Relaxed surfaces of VTc2W (Fm-3m)

Miller indices refer to the conventional cell with roughly a = 6.1 Å. A slab's termination, or an adsorbate's site, needn't be the most stable one. Unless it was free, the lattice is the bulk crystal's, which may come from another functional.

A (110) slab (10 Tc, 5 V and 5 W atoms, net moment 1 μB), relaxed in r2SCAN:
20
Lattice="4.337 0 0 0 6.1334 0 0 0 23.4139" pbc="T T F"
V 0 0 7.382
W 0 3.067 7.389
Tc 2.168 1.552 7.498
Tc 2.168 4.582 7.498
W 2.168 0 9.512
Tc 0 1.538 9.545
V 2.168 3.067 9.459
Tc 0 4.595 9.545
V 0 0 11.707
Tc 2.168 1.539 11.707
W 0 3.067 11.707
Tc 2.168 4.595 11.707
W 2.168 0 13.902
Tc 0 1.538 13.869
Tc 0 4.595 13.869
V 2.168 3.067 13.955
Tc 2.168 1.552 15.916
Tc 2.168 4.582 15.916
V 0 0 16.032
W 0 3.067 16.025

A (111) slab (6 Tc, 3 V and 3 W atoms), relaxed in r2SCAN with the first 4 atoms held:
12
Lattice="4.337 0 0 -2.1685 3.7559 0 0 0 24.4781" pbc="T T F"
V 0 2.504 10.911
Tc 2.168 1.252 11.796
W 0 0 12.682
Tc 0 2.504 13.567
V 0 0 7.698
Tc 0 2.504 8.41
W 2.168 1.252 9.017
Tc 0 0 10.067
V 2.168 1.252 14.54
Tc 0 0 15.325
W 0 2.504 16.172
Tc 2.168 1.252 16.874

A (331) slab (32 Tc, 16 V and 16 W atoms, net moment 2.9 μB), relaxed in r2SCAN:
64
Lattice="4.337 0 0 0 18.9044 0 0 0 25.9968" pbc="T T F"
V 0 18.745 7.576
Tc 0 7.782 7.911
Tc 2.168 17.327 7.919
W 0 15.804 8.136
W 2.168 6.401 8.2
Tc 0 4.865 8.535
Tc 2.168 14.421 8.565
V 2.168 3.471 8.79
V 0 12.889 8.836
Tc 0 1.947 9.181
W 2.168 0.546 9.348
Tc 2.168 11.439 9.271
W 0 9.952 9.447
Tc 2.168 8.482 9.817
Tc 0 17.877 9.86
V 0 6.971 10.062
V 2.168 16.421 10.131
Tc 2.168 5.465 10.546
Tc 0 14.917 10.569
W 0 3.995 10.875
W 2.168 13.437 10.897
Tc 2.168 2.494 11.235
Tc 0 11.948 11.268
V 0 1.025 11.518
V 2.168 10.488 11.533
Tc 0 8.979 11.914
Tc 2.168 18.424 11.921
W 2.168 7.496 12.256
W 0 16.936 12.319
Tc 0 5.987 12.633
Tc 2.168 15.439 12.658
V 2.168 4.49 12.989
V 0 13.917 13.007
Tc 0 2.968 13.339
Tc 2.168 12.42 13.364
W 2.168 1.471 13.678
W 0 10.911 13.74
Tc 2.168 9.428 14.083
Tc 0 18.888 14.076
V 0 7.919 14.464
V 2.168 17.382 14.479
Tc 2.168 6.459 14.729
Tc 0 15.913 14.761
W 0 4.97 15.1
W 2.168 14.412 15.122
Tc 2.168 3.49 15.428
Tc 0 12.942 15.451
V 0 1.986 15.866
V 2.168 11.436 15.935
Tc 2.168 0.53 16.137
Tc 0 9.925 16.179
W 2.168 8.455 16.55
W 0 17.861 16.649
Tc 0 6.968 16.726
Tc 2.168 16.46 16.816
V 2.168 5.517 17.161
V 0 14.936 17.207
Tc 0 3.985 17.432
Tc 2.168 13.542 17.462
W 0 12.006 17.797
W 2.168 2.602 17.861
Tc 0 1.08 18.078
Tc 2.168 10.625 18.086
V 2.168 18.566 18.421

A (211) slab (18 Tc, 9 V and 9 W atoms, net moment 1.8 μB), relaxed in r2SCAN:
36
Lattice="4.337 0 0 0 10.6234 0 0 0 24.7558" pbc="T T F"
Tc 2.168 0.867 7.541
V 2.168 3.612 7.548
W 2.168 8.943 7.506
Tc 2.168 6.294 7.585
V 0 0.05 8.525
W 0 5.332 8.574
Tc 0 8.068 8.608
Tc 0 2.723 8.655
W 2.168 1.744 9.85
V 2.168 7.031 9.803
Tc 2.168 4.414 9.914
Tc 2.168 9.729 9.878
Tc 0 0.866 11.114
V 0 3.519 11.092
Tc 0 6.184 11.109
W 0 8.829 11.109
V 2.168 0 12.378
Tc 2.168 2.656 12.38
W 2.168 5.312 12.378
Tc 2.168 7.967 12.376
W 0 1.795 13.647
Tc 0 4.44 13.647
Tc 0 9.757 13.641
V 0 7.105 13.664
Tc 2.168 6.21 14.842
Tc 2.168 0.894 14.878
W 2.168 8.879 14.906
V 2.168 3.592 14.952
Tc 0 2.556 16.148
Tc 0 7.9 16.1
W 0 5.291 16.182
V 0 10.573 16.231
W 2.168 1.68 17.25
Tc 2.168 4.33 17.171
V 2.168 7.011 17.208
Tc 2.168 9.756 17.214

A (221) slab (20 Tc, 10 V and 10 W atoms, net moment 0.3 μB), relaxed in r2SCAN:
40
Lattice="4.337 0 0 0 13.0109 0 0 0 24.9623" pbc="T T F"
Tc 2.168 4.152 7.589
W 0 2.819 8.057
V 2.168 9.245 8.141
Tc 2.168 1.344 8.552
Tc 0 7.88 8.562
W 2.168 6.43 8.897
V 0 12.988 8.943
Tc 0 5.053 9.431
Tc 2.168 11.552 9.467
W 0 10.178 9.745
V 2.168 3.578 9.83
Tc 2.168 8.666 10.441
Tc 0 2.158 10.491
V 0 7.286 10.867
W 2.168 0.742 10.978
Tc 2.168 5.781 11.441
Tc 0 12.294 11.445
W 0 4.361 11.949
V 2.168 10.844 11.871
Tc 0 9.399 12.43
Tc 2.168 2.89 12.532
W 2.168 7.927 13.013
V 0 1.444 13.091
Tc 0 6.507 13.521
Tc 2.168 13.005 13.517
W 0 11.546 13.985
V 2.168 5.002 14.095
Tc 0 3.622 14.521
Tc 2.168 10.131 14.471
V 0 8.71 15.132
W 2.168 2.11 15.217
Tc 0 0.736 15.495
Tc 2.168 7.235 15.531
V 2.168 12.311 16.019
W 0 5.858 16.066
Tc 2.168 4.408 16.4
Tc 0 10.944 16.41
V 0 3.043 16.821
W 2.168 9.469 16.906
Tc 0 8.136 17.374

A (311) slab (24 Tc, 12 V and 12 W atoms, net moment 6.2 μB), relaxed in r2SCAN:
48
Lattice="4.337 0 0 0 14.3841 0 0 0 25.8357" pbc="T T F"
W 0 1.464 7.577
Tc 2.168 5.844 8.033
Tc 0 13.232 8.052
V 2.168 3.346 8.277
V 0 10.554 8.454
Tc 2.168 0.772 8.723
Tc 0 7.904 8.908
W 0 5.226 9.149
W 2.168 12.444 9.152
Tc 0 2.643 9.713
Tc 2.168 9.848 9.691
V 2.168 7.19 10.009
V 0 14.324 10.113
Tc 2.168 4.559 10.644
Tc 0 11.757 10.636
W 2.168 1.946 11.074
W 0 9.11 11.058
Tc 0 6.502 11.534
Tc 2.168 13.718 11.512
V 2.168 11.096 11.938
V 0 3.934 11.992
Tc 2.168 8.492 12.443
Tc 0 1.307 12.453
W 2.168 5.906 12.893
W 0 13.055 12.943
Tc 2.168 3.269 13.383
Tc 0 10.468 13.393
V 2.168 0.643 13.844
V 0 7.865 13.898
Tc 0 5.243 14.324
Tc 2.168 12.459 14.302
W 0 2.631 14.762
W 2.168 9.851 14.778
Tc 0 0.017 15.192
Tc 2.168 7.204 15.2
V 2.168 4.637 15.723
V 0 11.771 15.827
Tc 2.168 1.933 16.123
Tc 0 9.113 16.145
W 0 6.517 16.683
W 2.168 13.735 16.687
Tc 2.168 11.057 16.928
Tc 0 3.805 17.112
V 2.168 8.407 17.382
V 0 1.231 17.559
Tc 2.168 5.729 17.783
Tc 0 13.116 17.803
W 2.168 3.113 18.259
